Relaxed structures: amorphous SiO2/HfO2 with an oxide layer of 75% Ag and 25% Sm

Each slab has the added oxide between SiO2 below and HfO2 above. Learned potentials melted, quenched and relaxed it. DFT then relaxed only its middle, for up to 12 steps.

A slab (Ag6Hf24O102Si24Sm2), relaxed in r2SCAN:
158
Lattice="10.5 0 0 0 10.5 0 0 0 29" pbc="T T F"
O 8.064 9.692 5.339
O 6.904 7.275 5.58
O 8.141 2.042 5.78
O 1.143 9.414 5.844
O 1.685 6.778 5.85
O 9.667 7.594 5.855
O 4.306 6.373 5.977
Si 8.178 8.204 6.044
O 1.596 1.596 6.158
O 2.412 4.269 6.218
Si 8.206 0.493 6.334
Si 0.683 7.931 6.378
O 10.346 3.455 6.533
Si 2.838 5.842 6.504
Si 5.647 7.048 6.633
Si 0.858 0.258 6.726
O 9.749 0.4 6.848
Si 1.409 3.101 6.791
Si 8.802 3.103 6.857
O 8.108 4.556 7.032
O 6.993 0.261 7.429
O 5.395 8.51 7.362
O 7.948 8.412 7.665
O 6.148 6.028 7.781
O 0.767 7.976 8.008
O 2.857 6.079 8.098
Si 6.639 9.309 8.097
O 1.36 10.481 8.249
O 8.52 2.298 8.254
Si 7.375 5.182 8.349
O 1.627 2.932 8.378
Si 0.899 9.18 9.099
O 6.852 3.969 9.283
O 8.604 5.831 9.313
Si 7.933 2.814 9.648
Si 2.391 5.569 9.574
O 6.203 9.629 9.596
O 0.746 5.401 9.687
Si 2.376 2.714 9.821
O 3.156 4.153 9.934
O 10.063 9.296 10.032
O 3.132 1.268 10.208
O 2.033 9.299 10.243
Si 9.74 5.087 10.282
O 7.235 1.581 10.363
O 9.182 3.545 10.374
O 2.962 6.762 10.505
Si 6.761 0.103 10.772
O 1.205 2.853 10.903
Si 2.695 10.463 11.199
O 7.944 9.746 11.417
O 9.835 1.051 11.457
Si 9.545 9.935 11.464
O 5.6 0.274 11.854
O 9.836 5.398 11.888
Si 3.069 7.613 11.866
O 3.583 9.206 11.937
Si 0.574 1.911 12.028
O 1.734 0.737 12.297
O 1.663 7.46 12.634
O 4.219 6.867 12.783
O 10.031 9.382 12.87
O 5.621 2.72 13.028
O 0.097 3.022 13.15
Si 5.618 1.167 13.28
Si 10.118 4.613 13.305
Ag 7.212 3.678 13.761
O 4.277 0.478 13.899
Sm 5.599 8.852 13.883
O 6.86 0.443 14.079
O 0.805 5.438 14.074
Si 1.405 6.955 14.154
O 8.86 4.775 14.308
Si 4.163 6.049 14.279
O 7.736 8.284 14.317
O 3.863 4.499 14.53
O 5.606 6.511 14.79
Hf 9.384 9.248 14.783
O 2.84 6.826 14.919
O 0.553 8.041 14.957
Ag 3.622 1.322 15.617
Sm 7.711 6.408 15.647
O 9.627 0.479 15.852
Ag 2.215 3.83 15.89
O 4.687 8.84 15.862
Ag 2.486 9.244 15.9
Ag 7.152 1.472 15.98
Ag 5.249 3.671 16.03
O 9.078 8.134 16.535
O 8.51 5.43 17.531
O 6.371 6.722 17.529
Hf 10.268 1.054 17.635
O 3.316 1.949 17.558
O 0.879 2.945 17.557
O 6.131 2.555 17.735
Hf 5.009 8.172 17.668
O 1.043 9.788 17.667
O 6.305 9.922 17.856
O 0.581 6.25 18.028
Hf 10.21 8.165 18.131
O 8.928 2.497 18.218
Hf 9.999 4.385 18.329
O 3.416 7.174 18.269
Hf 4.907 0.971 18.404
O 3.833 9.727 18.416
O 9.199 10.177 18.645
O 3.29 4.498 19.054
Hf 2.345 2.808 19.239
Hf 7.369 6.17 19.228
Hf 2.197 6.129 19.316
Hf 7.309 2.986 19.38
O 8.681 7.795 19.37
Hf 7.479 9.573 19.416
Hf 2.178 9.995 19.415
O 0.921 1.112 19.648
O 8.677 4.536 19.816
O 6.148 4.583 19.8
O 6.129 8.011 19.798
O 1.146 8.175 19.807
O 6.455 1.057 19.86
O 3.567 1.223 19.908
O 0.881 4.401 19.854
O 2.107 2.811 21.479
O 7.363 2.807 21.487
O 2.112 6.306 21.479
O 7.363 6.301 21.484
O 2.107 9.804 21.478
O 7.357 9.81 21.486
O 4.833 2.807 21.672
O 10.084 2.811 21.683
O 4.835 6.307 21.68
O 10.084 6.31 21.676
O 4.831 9.809 21.681
O 10.077 9.807 21.671
Hf 0.693 1.057 21.959
Hf 5.948 1.059 21.97
Hf 0.698 4.561 21.964
Hf 5.95 4.556 21.967
Hf 0.697 8.06 21.961
Hf 5.946 8.058 21.967
Hf 3.36 2.806 23.063
Hf 8.611 2.808 23.074
Hf 3.36 6.306 23.067
Hf 8.613 6.307 23.069
Hf 3.357 9.807 23.066
Hf 8.611 9.806 23.067
O 2.061 1.057 23.431
O 7.314 1.061 23.446
O 2.062 4.562 23.442
O 7.314 4.557 23.445
O 2.064 8.059 23.436
O 7.316 8.057 23.437
O 4.502 1.061 23.491
O 9.756 1.053 23.487
O 4.504 4.553 23.486
O 9.758 4.562 23.492
O 4.505 8.056 23.491
O 9.758 8.06 23.489

A slab (Ag6Hf24O102Si24Sm2), relaxed in r2SCAN:
158
Lattice="10.5 0 0 0 10.5 0 0 0 29" pbc="T T F"
O 3.106 8.949 5.302
O 0.48 10.253 5.331
O 5.95 8.423 5.453
O 4.925 0.256 5.782
O 8.492 9.428 5.889
O 8.967 1.576 6.031
Si 4.584 9.181 5.979
Si 1.683 9.349 6.025
O 7.892 6.78 6.128
Si 9.61 0.079 6.209
Si 7.364 8.308 6.297
O 0.907 7.991 6.418
O 6.48 2.259 6.545
O 8.209 4.13 6.721
O 10.202 5.732 6.84
Si 5.309 1.259 6.986
Si 8.014 2.541 6.953
Si 8.597 5.654 7.072
O 2.145 10.183 7.337
O 3.987 2.076 7.355
Si 0.682 6.831 7.496
O 4.511 8.769 7.574
O 10.131 0.107 7.766
O 2.105 6.207 7.868
O 7.072 8.589 7.88
O 5.833 0.377 8.249
Si 1.116 0.447 8.33
O 1.533 2.036 8.315
O 8.243 2.182 8.525
Si 5.747 9.278 8.519
Si 3.064 2.583 8.553
O 3.358 4.165 8.62
O 8.265 6.064 8.621
O 0.012 7.313 8.901
Si 2.675 5.5 9.188
Si 9.129 6.997 9.639
O 1.008 0.126 9.91
O 1.348 4.848 9.98
O 5.722 8.573 9.973
Si 8.005 2.056 10.119
O 3.683 2.172 10.062
O 3.405 6.525 10.175
O 8.217 3.672 10.443
O 8.259 8.157 10.363
O 9.217 1.186 10.719
O 6.665 1.425 10.694
O 6.799 6.066 10.713
Si 6.757 7.701 10.882
Ag 4.791 0.056 11.012
O 9.377 6.01 11.023
O 3.055 9.079 10.975
Si 0.251 0.939 11.13
O 0.896 2.445 11.182
Si 7.951 5.015 11.21
Si 1.355 3.956 11.345
Si 2.871 7.567 11.367
Si 4.017 2.853 11.555
O 5.391 3.741 11.738
O 1.289 7.155 11.696
O 2.887 3.983 11.847
Si 0.112 6.285 12.359
O 6.309 7.959 12.399
O 0.349 0.207 12.528
O 0.475 4.71 12.483
O 3.969 1.752 12.731
O 7.691 4.665 12.745
O 3.747 7.232 12.697
Ag 2.631 10.427 12.809
Ag 6.638 1.362 12.914
Si 6.135 4.212 13.12
Si 5.183 7.262 13.413
O 5.549 5.644 13.648
O 9.847 6.863 13.595
O 6.2 3.103 14.254
Ag 0.499 9.681 14.327
Ag 2.768 2.489 14.492
O 5.379 7.852 14.862
Ag 8.38 2.888 14.989
O 2.11 6.197 15.268
Sm 10.413 6.51 15.779
O 1.691 3.742 15.992
Sm 6.236 6.032 15.973
O 8.17 4.821 16.109
Si 2.735 5.025 16.115
O 0.758 8.645 16.065
O 4.335 4.645 16.165
O 9.266 7.503 17.547
O 6.423 2.641 17.737
O 9.87 2.567 17.689
O 6.323 7.746 17.701
O 10.112 5.111 17.816
O 2.559 5.279 17.768
O 3.027 7.887 17.823
O 2.981 10.395 17.784
Hf 1.304 9.146 17.901
O 9.826 10.15 17.929
O 6.413 10.27 17.878
O 2.969 2.699 17.976
Hf 8.201 3.857 17.995
O 6.334 5.109 18.01
Hf 1.1 3.681 18.136
Hf 4.727 3.71 18.199
Hf 8.089 9.014 18.241
Hf 4.654 9.059 18.225
Hf 6.466 1.228 19.33
Hf 9.876 1.151 19.318
Hf 9.818 6.44 19.324
O 0.998 7.607 19.256
Hf 2.904 1.201 19.378
Hf 2.807 6.514 19.371
Hf 6.358 6.508 19.443
O 8.176 2.333 19.526
O 1.091 2.287 19.593
O 4.74 2.292 19.658
O 8.193 5.061 19.721
O 4.653 7.62 19.683
O 8.066 7.651 19.741
O 1.152 5.066 19.841
O 4.502 5.065 19.755
O 1.202 10.307 19.752
O 4.616 10.287 19.817
O 8.122 10.32 19.843
O 2.877 0.956 21.476
O 6.378 0.956 21.479
O 9.878 0.957 21.479
O 2.879 6.208 21.485
O 6.378 6.204 21.482
O 9.881 6.208 21.482
O 2.881 3.681 21.674
O 6.38 3.677 21.676
O 9.881 3.681 21.679
O 2.881 8.929 21.677
O 6.381 8.927 21.674
O 9.879 8.929 21.676
Hf 1.13 4.796 21.967
Hf 4.631 4.794 21.964
Hf 8.131 4.793 21.964
Hf 1.129 10.044 21.96
Hf 4.632 10.042 21.959
Hf 8.131 10.044 21.962
Hf 2.88 2.206 23.062
Hf 6.379 2.205 23.065
Hf 9.88 2.206 23.065
Hf 2.879 7.458 23.069
Hf 6.38 7.456 23.066
Hf 9.879 7.457 23.066
O 1.13 0.911 23.432
O 4.63 0.91 23.43
O 8.131 0.91 23.436
O 1.129 6.162 23.44
O 4.631 6.161 23.438
O 8.13 6.161 23.435
O 1.133 3.351 23.489
O 4.63 3.352 23.489
O 8.129 3.351 23.491
O 1.129 8.604 23.489
O 4.631 8.603 23.49
O 8.128 8.602 23.49

A slab (Ag6Hf24O102Si24Sm2), relaxed in r2SCAN:
158
Lattice="10.5 0 0 0 10.5 0 0 0 29" pbc="T T F"
O 5.563 3.87 5.31
O 8.309 4.967 5.324
O 2.836 3.386 5.544
O 0.028 6.51 5.583
O 0.514 9.245 5.699
O 0.252 3.848 5.807
O 1.137 1.319 6.001
Si 7.028 4.199 6.011
Si 9.777 5.136 6.045
O 6.629 0.207 6.204
O 9.182 0.542 6.223
O 7.637 2.713 6.22
Si 4.324 3.213 6.186
O 4.456 1.588 6.314
Si 1.472 2.885 6.28
Si 0.607 7.782 6.413
O 4.326 9.26 6.363
Si 0.201 0.11 6.534
Si 7.81 1.194 6.719
O 2.194 7.564 6.731
Si 5.103 0.162 6.756
O 6.644 5.121 7.306
Si 3.623 8.075 7.302
O 4.559 6.758 7.516
O 4.365 4.037 7.608
O 9.522 5.233 7.633
O 10.154 7.907 7.737
O 1.792 2.909 7.872
Si 5.218 5.362 8.075
O 0.399 10.289 8.156
O 7.838 1.337 8.321
O 5.194 0.178 8.364
O 3.38 8.829 8.728
Si 10.381 8.952 8.969
Si 8.838 5.455 9.108
Si 8.573 2.345 9.429
Si 1.351 2.64 9.432
O 8.291 3.952 9.365
Si 4.66 9.543 9.42
O 10.229 2.212 9.511
O 7.631 6.529 9.521
O 5.199 5.182 9.647
O 5.817 8.428 9.66
O 0.961 8.204 9.915
O 9.108 9.315 9.878
O 2.382 1.534 10.075
O 10.002 5.958 10.13
O 1.612 3.974 10.317
Si 6.673 7.389 10.546
O 7.686 1.957 10.724
O 4.12 10.14 10.797
Si 0.419 7.044 10.925
O 4.926 2.003 11.071
Si 3.549 1.117 11.164
Si 5.188 5.061 11.267
Si 8.931 9.045 11.478
Si 6.403 2.374 11.63
O 1.606 6.257 11.634
O 5.78 6.537 11.603
O 7.501 8.298 11.632
Si 2.071 4.685 11.722
O 6.285 3.988 11.806
O 3.708 4.736 11.799
O 10.022 7.939 11.976
O 8.902 10.432 12.251
O 2.918 1.104 12.631
O 6.801 1.591 13
O 1.382 3.988 12.981
Ag 0.861 1.37 13.101
Si 8.204 0.852 13.448
O 9.386 1.899 13.856
Ag 7.372 8.114 13.934
Ag 3.596 1.508 14.552
Sm 10.432 4.048 14.662
O 7.918 10.352 14.666
O 5.761 5.676 14.947
Ag 5.085 3.808 15.487
Ag 2.669 9.47 15.45
O 0.339 5.967 15.565
O 0.472 9.114 15.923
Si 5.699 6.835 16.02
O 7.117 7.69 16.04
O 4.39 7.818 16.044
Ag 6.01 0.487 16.056
Sm 9.619 0.566 16.145
O 0.486 2.57 16.145
O 4.238 2.062 16.421
O 7.789 1.999 16.506
Hf 0.524 7.376 16.852
O 5.725 6.468 17.673
O 2.245 6.924 17.838
O 2.792 9.557 17.806
O 8.788 9.611 17.76
O 2.355 4.218 17.947
O 9.349 6.976 17.884
O 9.312 4.204 17.973
O 5.817 9.22 18.003
Hf 0.614 3.085 18.107
Hf 4.007 7.968 18.108
Hf 7.569 7.975 18.051
Hf 7.766 2.82 18.25
O 5.849 3.675 18.158
Hf 3.872 2.816 18.264
O 9.741 1.586 18.455
O 2.025 1.744 18.639
O 4.349 1.203 19.351
O 7.381 1.214 19.425
Hf 5.81 5.266 19.506
Hf 2.263 5.561 19.542
O 7.472 6.548 19.55
Hf 2.448 10.489 19.472
Hf 9.198 10.47 19.517
Hf 9.336 5.56 19.551
O 4.102 6.533 19.62
Hf 5.841 10.423 19.597
O 0.555 6.531 19.812
O 0.569 9.729 19.876
O 0.562 4.002 19.981
O 4.042 4.013 20
O 7.614 4.073 20.037
O 4.074 9.2 20.015
O 7.593 9.177 20.005
O 2.324 5.189 21.665
O 5.823 5.188 21.665
O 9.325 5.193 21.671
O 2.315 10.439 21.651
O 5.82 10.436 21.65
O 9.318 10.44 21.651
O 2.323 7.909 21.848
O 5.821 7.907 21.849
O 2.319 2.662 21.856
O 5.822 2.661 21.853
O 9.321 2.665 21.859
O 9.322 7.912 21.857
Hf 4.071 3.777 22.145
Hf 7.571 3.779 22.15
Hf 0.573 9.027 22.133
Hf 4.072 9.025 22.131
Hf 7.571 9.025 22.135
Hf 0.572 3.78 22.152
Hf 2.318 1.187 23.239
Hf 5.819 1.187 23.238
Hf 9.318 1.187 23.24
Hf 2.325 6.443 23.246
Hf 5.822 6.441 23.247
Hf 9.324 6.444 23.253
O 0.579 5.146 23.628
O 4.075 5.146 23.619
O 7.572 5.146 23.625
O 0.567 10.392 23.608
O 4.07 10.394 23.602
O 7.568 10.393 23.607
O 0.569 2.334 23.674
O 4.069 2.335 23.668
O 7.568 2.334 23.672
O 0.576 7.59 23.667
O 4.073 7.591 23.667
O 7.57 7.589 23.668

A slab (Ag6Hf24O102Si24Sm2), relaxed in r2SCAN:
158
Lattice="10.5 0 0 0 10.5 0 0 0 29" pbc="T T F"
O 8.124 0.929 5.342
O 9.106 3.44 5.543
O 7.974 6.078 5.486
O 0.269 1.223 5.614
O 7.489 8.835 5.559
O 5.513 0.102 5.656
Si 9.298 1.867 5.981
Si 7.098 10.354 6.004
O 2.879 0.58 6.155
O 4.642 2.486 6.247
Si 7.268 7.373 6.24
Si 8.251 4.642 6.265
O 5.643 7.14 6.28
O 1.047 9.253 6.419
Si 1.318 0.357 6.535
Si 4.408 0.924 6.539
O 6.774 4.021 6.465
O 4.247 4.987 6.502
O 2.831 7.26 6.598
Si 5.257 3.793 6.934
Si 4.265 6.544 6.922
Si 1.547 7.996 7.325
O 7.22 0.104 7.616
O 9.171 1.807 7.601
O 0.276 7.023 7.608
O 9.016 5.047 7.654
O 8.074 7.434 7.673
O 4.71 0.629 8.129
O 1.049 0.831 8.072
Si 9.333 6.546 8.228
O 5.75 8.758 8.432
O 5.366 3.629 8.546
O 4.401 6.579 8.544
O 2.059 8.61 8.733
Si 6.03 10.327 8.67
Si 10.263 1.562 8.753
O 2.837 3.448 9.106
O 0.229 2.955 9.438
Si 5.266 7.611 9.469
Si 4.316 3.648 9.726
O 9.641 0.485 9.791
O 9.279 6.574 9.811
O 6.341 0.146 10.214
Si 1.593 3.286 10.247
O 6.65 7.173 10.208
Si 2.526 8.465 10.288
O 4.115 8.111 10.502
O 4.743 2.432 10.691
O 4.353 4.978 10.673
Si 8.179 7.258 10.787
O 2.426 9.943 10.916
O 1.432 4.66 11.131
O 1.629 7.348 11.084
O 8.83 8.729 11.065
Si 9.395 10.272 11.215
O 1.808 2.015 11.257
O 6.823 3.787 11.719
Si 6.643 0.131 11.826
Si 1.755 0.519 11.931
O 8.209 0.526 11.995
Si 5.555 2.781 12.043
Si 1.598 6.025 12.055
O 8.194 6.252 12.057
O 0.226 10.454 12.104
Si 4.4 5.179 12.288
O 6.256 9.236 12.507
O 5.914 1.349 12.645
Si 7.144 5.142 12.605
O 5.725 5.977 12.715
O 3.098 5.965 12.756
O 4.523 3.676 12.961
O 2.536 0.488 13.336
Ag 4.188 9.469 13.268
O 0.668 6.105 13.377
Ag 7.79 8.84 13.972
O 7.547 4.657 14.052
Ag 1.598 4.636 14.662
O 8.084 1.78 15.136
O 0.336 1.504 15.327
Ag 9.537 3.655 15.254
O 9.434 9.124 15.258
Sm 2.569 1.272 15.502
O 5.867 7.303 15.482
O 4.95 0.953 15.587
Hf 6.932 5.684 15.706
Sm 0.056 7.208 15.72
Ag 5.676 9.442 15.716
Ag 3.733 7.593 15.76
O 8.823 5.927 15.948
Hf 9.352 0.443 16.013
O 5.818 3.925 16.118
Hf 6.48 1.925 16.225
O 2.428 3.444 16.16
O 1.92 8.54 16.277
O 7.561 0.461 17.335
O 2.944 0.306 17.619
O 0.628 5.504 17.59
O 10.474 0.261 17.751
O 3.688 5.568 17.844
O 6.763 5.678 17.779
Hf 2.055 4.144 18.002
O 10.309 8.032 18.025
Hf 1.447 9.353 18.033
Hf 5.297 4.227 18.069
O 6.263 2.5 18.23
O 3.774 3.065 18.758
O 1.298 2.59 18.951
Hf 7.245 1.039 19.301
Hf 3.453 1.178 19.337
O 8.729 2.411 19.302
Hf 0.215 6.536 19.252
O 5.335 7.821 19.291
O 2.065 7.878 19.29
Hf 10.343 1.36 19.47
Hf 6.922 6.639 19.477
Hf 3.661 6.756 19.491
O 5.263 0.379 19.821
O 8.845 5.939 19.794
O 1.758 0.06 19.902
O 1.911 5.331 19.89
O 5.432 5.267 19.921
O 8.804 10.396 19.961
O 3.571 1.271 21.547
O 7.071 1.271 21.549
O 0.071 1.264 21.551
O 0.075 6.514 21.554
O 3.572 6.522 21.552
O 7.071 6.523 21.555
O 0.073 3.988 21.745
O 3.572 3.996 21.748
O 7.075 3.997 21.742
O 0.072 9.238 21.736
O 3.573 9.244 21.749
O 7.071 9.245 21.748
Hf 1.822 5.109 22.037
Hf 5.323 5.113 22.033
Hf 8.825 5.111 22.036
Hf 1.821 10.358 22.029
Hf 5.321 10.361 22.035
Hf 8.822 10.36 22.03
Hf 0.071 2.52 23.136
Hf 3.571 2.523 23.133
Hf 7.072 2.527 23.132
Hf 0.072 7.775 23.134
Hf 3.571 7.773 23.138
Hf 7.071 7.776 23.139
O 1.82 1.228 23.501
O 5.319 1.233 23.504
O 8.821 1.23 23.503
O 1.824 6.481 23.508
O 5.32 6.482 23.507
O 8.822 6.482 23.507
O 1.82 3.67 23.565
O 5.324 3.673 23.557
O 8.822 3.672 23.562
O 1.817 8.923 23.56
O 5.322 8.924 23.566
O 8.825 8.925 23.558

A slab (Ag6Hf24O102Si24Sm2), relaxed in r2SCAN:
158
Lattice="10.5 0 0 0 10.5 0 0 0 29" pbc="T T F"
O 7.371 4.934 5.407
O 4.651 5.591 5.379
O 9.384 2.866 5.648
O 2.756 3.813 5.615
O 6.246 7.569 5.593
O 1.428 1.684 5.654
O 9.777 0.232 5.918
Si 6.162 5.963 5.896
O 4.251 1.66 6.08
Si 10.389 1.69 6.222
Si 8.045 3.649 6.235
Si 3.29 5.213 6.197
O 2.093 6.323 6.209
O 6.211 10.37 6.219
Si 2.782 2.344 6.303
O 6.855 2.518 6.258
O 8.3 8.687 6.367
Si 6.706 8.83 6.539
O 0.492 8.458 6.556
Si 5.757 1.38 6.694
Si 9.676 9.382 6.802
Si 1.117 7.121 7.248
O 6.214 5.723 7.501
O 8.59 4.231 7.675
O 3.717 4.89 7.727
O 10.267 6.33 7.734
O 10.495 1.789 7.854
O 2.528 2.356 7.921
O 6.161 8.542 8.036
O 5.701 1.542 8.306
O 9.468 9.701 8.373
O 0.676 4.146 8.539
Si 9.78 4.975 8.5
Si 5.046 5.304 8.533
O 2.06 7.514 8.519
Si 1.121 2.605 8.695
Ag 8.533 2.04 9.235
O 5.586 4.038 9.326
O 4.788 6.645 9.39
Si 5.887 7.854 9.531
Si 5.625 2.425 9.677
Si 9.865 9.574 9.947
O 9.33 5.082 10.02
Si 1.738 7.857 10.089
O 0.944 9.274 10.051
O 1.129 2.23 10.241
O 7.147 7.039 10.211
O 4.202 2.217 10.409
O 6.872 2.134 10.586
O 9.128 8.369 10.644
O 5.324 8.939 10.601
O 9.42 0.415 10.738
O 0.89 6.614 10.671
O 2.986 8.052 11.057
Ag 6.735 4.986 11.244
Si 10.309 5.58 11.251
Si 8.132 7.469 11.535
O 3.517 0.072 11.651
Si 4.088 9.06 11.68
Si 1.077 2.751 11.796
Si 3.873 1.627 11.873
O 0.621 4.321 11.868
O 9.175 6.3 12.155
Si 9.392 0.685 12.376
O 2.556 2.46 12.402
O 10.433 1.933 12.566
O 7.204 7.995 12.648
O 7.933 1.13 12.91
O 5.157 1.782 12.864
O 7.178 3.753 12.864
O 9.958 9.86 13.079
Si 6.736 2.26 13.214
O 4.319 8.714 13.258
Ag 8.737 4.296 14.281
O 1.965 7.974 14.363
Ag 7.088 9.025 14.384
Si 3.291 8.893 14.558
O 2.607 10.393 14.559
Hf 0.598 9.665 14.729
O 6.634 2.196 14.834
O 10.422 0.814 15.451
Ag 1.484 2.4 15.621
Sm 4.838 1.221 15.834
O 9.822 3.586 15.933
Ag 1.659 6.52 15.929
O 3.956 8.747 16.025
O 6.81 10.201 16.023
Sm 8.471 1.609 16.081
O 10.407 8.574 16.215
O 3.453 2.85 16.422
O 1.531 5.014 17.363
O 6.039 2.24 17.586
O 4.911 0.023 17.828
Hf 10.273 4.13 17.823
O 8.425 5.24 17.786
Hf 6.802 9.387 17.843
O 8.624 0.086 17.86
O 5.031 4.846 17.934
O 1.64 10.002 17.978
Hf 3.051 3.914 18.08
Hf 3.498 8.975 18.073
Hf 10.15 9.112 18.105
O 8.706 2.712 18.178
O 8.218 8.044 18.173
Hf 6.883 3.966 18.376
O 1.061 2.649 18.489
O 5.458 8.06 18.545
O 3.105 7.228 18.717
O 3.433 2.25 19.253
O 10.395 7.672 19.345
Hf 1.733 0.991 19.402
Hf 5.177 1.329 19.388
Hf 4.759 6.289 19.389
Hf 8.807 6.462 19.422
Hf 8.438 1.261 19.508
O 6.841 10.424 19.742
O 10.291 0.185 19.804
O 10.07 4.923 19.772
O 6.803 5.42 19.848
O 6.793 2.586 19.923
O 3.395 4.889 19.901
O 3.412 10.257 19.868
O 1.568 1.054 21.528
O 5.063 1.053 21.522
O 8.572 1.056 21.52
O 1.569 6.303 21.525
O 5.066 6.304 21.525
O 8.569 6.307 21.522
O 1.567 3.781 21.718
O 5.064 3.782 21.714
O 8.565 3.784 21.715
O 1.569 9.03 21.716
O 5.065 9.032 21.72
O 8.568 9.036 21.716
Hf 3.315 4.902 22.009
Hf 6.815 4.901 22.008
Hf 10.316 4.901 22.008
Hf 6.816 10.149 22.007
Hf 3.316 10.15 22.014
Hf 10.319 10.152 22.009
Hf 1.566 2.317 23.11
Hf 5.064 2.316 23.103
Hf 8.566 2.315 23.103
Hf 1.566 7.566 23.108
Hf 5.066 7.565 23.108
Hf 8.567 7.568 23.105
O 3.317 1.027 23.482
O 6.817 1.026 23.473
O 10.316 1.026 23.48
O 3.316 3.468 23.536
O 6.813 3.466 23.529
O 10.314 3.467 23.534
O 3.316 6.276 23.48
O 6.818 6.276 23.477
O 10.317 6.278 23.476
O 3.315 8.717 23.54
O 6.817 8.717 23.533
O 10.317 8.719 23.534

A slab (Ag6Hf24O102Si24Sm2), relaxed in r2SCAN:
158
Lattice="10.5 0 0 0 10.5 0 0 0 28" pbc="T T F"
O 0.847 8.879 5
O 0.932 1.259 5.216
O 0.265 6.257 5.327
O 2.784 7.264 5.343
Si 1.23 7.497 5.771
O 1.045 3.868 5.921
Si 0.783 10.255 5.851
O 8.918 4.305 5.989
O 5.348 8.243 5.953
O 4.71 5.647 6.08
Si 10.377 4.962 6.234
Si 4.135 7.156 6.2
Si 1.398 2.364 6.345
O 9.794 10.191 6.448
O 8.168 1.87 6.571
O 2.973 2.084 6.647
O 4.761 0.127 6.737
O 6.418 3.913 6.768
Si 7.937 3.423 6.944
O 2.071 10.156 6.87
Si 5.804 9.42 7.021
O 7.31 9.97 6.953
Si 8.584 0.428 7.195
Si 3.33 0.616 7.276
Si 5.347 4.935 7.396
O 1.03 7.616 7.4
O 0.608 2.029 7.726
O 10.328 5.417 7.796
O 3.703 7.353 7.758
O 4.253 4.157 8.305
O 5.888 6.121 8.418
O 8.192 3.64 8.518
O 5.713 8.797 8.525
Si 0.256 6.779 8.565
O 9.165 0.664 8.717
Si 4.938 7.411 8.815
O 3.46 0.611 8.884
O 9.371 7.579 8.874
Si 10.393 1.692 9.157
Si 4.383 3.452 9.871
O 1.155 6.775 9.922
Si 8.66 4.004 10.031
Si 2.419 0.183 10.073
O 1.06 1.074 10.101
O 9.978 3.01 10.063
O 1.792 9.195 10.1
O 5.237 2.052 10.239
O 2.91 3.115 10.399
O 8.993 5.583 10.368
Si 8.821 7.24 10.373
O 4.732 7.517 10.414
Ag 1.67 4.797 10.559
O 5.195 4.595 10.73
O 7.365 7.821 10.667
O 5.721 9.924 10.764
Si 1.058 8.067 11.051
O 7.588 3.615 11.164
Si 5.934 8.395 11.195
Si 5.05 0.799 11.306
O 9.925 8.006 11.313
O 3.36 0.516 11.384
Si 6.313 4.326 11.918
Ag 3.437 6.353 12.078
O 1.811 7.967 12.425
Sm 1.987 2.272 12.551
O 6.796 5.751 12.567
O 5.647 0.893 12.762
O 5.724 8.087 12.755
O 0.032 1.325 12.907
O 2.538 4.383 12.991
O 5.654 3.47 13.074
Si 6.01 6.721 13.649
Ag 1.172 5.793 13.924
Ag 0.962 9.433 13.973
O 4.638 6.04 14.142
O 3.483 2.153 14.183
Si 9.912 1.675 14.363
Hf 6.31 1.811 14.406
O 8.282 1.854 14.355
Hf 3.877 4.097 14.548
O 0.195 3.06 14.832
Ag 8.905 7.273 14.816
O 6.832 7.153 14.96
O 0.455 7.355 15.152
O 10.427 0.421 15.325
Ag 3.186 0.33 15.412
O 5.651 3.421 15.55
O 5.979 0.56 15.879
O 2.476 4.464 15.901
Hf 0.825 3.643 16.688
O 1.731 1.831 17.018
Sm 5.707 7.545 17.01
O 1.66 9.219 17.043
Hf 0.483 7.508 17.106
O 4.354 9.494 17.068
O 9.731 2.16 17.2
O 10.236 5.459 17.173
O 9.592 9.024 17.164
O 4.383 1.803 17.326
O 4.813 5.403 17.293
Hf 0.342 0.327 17.353
Si 5.529 0.36 17.54
Hf 5.672 3.478 17.533
O 6.681 9.604 17.965
O 6.658 1.634 18.125
O 7.496 4.073 18.123
O 2.135 7.056 18.211
O 7.534 7.05 18.175
O 2.044 3.911 18.51
Hf 3.091 9.098 18.62
Hf 2.949 2.007 18.703
Hf 8.5 2.228 18.696
Hf 3.346 5.512 18.672
Hf 8.85 5.522 18.655
Hf 8.359 8.888 18.701
O 1.865 0.272 18.997
O 4.549 0.229 19.141
O 9.45 0.306 19.058
O 9.878 7.317 19.147
O 4.463 7.394 19.128
O 4.506 3.704 19.21
O 9.753 3.785 19.271
O 3.324 2.05 20.808
O 8.571 2.048 20.804
O 3.319 5.542 20.81
O 8.568 5.542 20.812
O 3.322 9.041 20.811
O 8.57 9.039 20.81
O 0.596 2.044 21.005
O 5.848 2.043 21
O 0.594 5.543 21.013
O 5.845 5.542 21.007
O 0.596 9.041 21.008
O 5.846 9.042 21.005
Hf 4.734 0.293 21.294
Hf 9.984 0.293 21.291
Hf 4.73 3.792 21.293
Hf 9.981 3.793 21.297
Hf 4.731 7.29 21.294
Hf 9.981 7.292 21.3
Hf 2.068 2.043 22.392
Hf 7.318 2.043 22.389
Hf 2.067 5.541 22.397
Hf 7.316 5.541 22.395
Hf 2.067 9.041 22.395
Hf 7.316 9.041 22.393
O 0.921 0.293 22.818
O 3.361 0.295 22.764
O 6.171 0.294 22.818
O 8.61 0.295 22.759
O 0.919 3.791 22.824
O 3.359 3.792 22.766
O 6.169 3.791 22.818
O 8.61 3.791 22.769
O 0.918 7.295 22.828
O 3.358 7.292 22.765
O 6.168 7.293 22.821
O 8.608 7.292 22.77
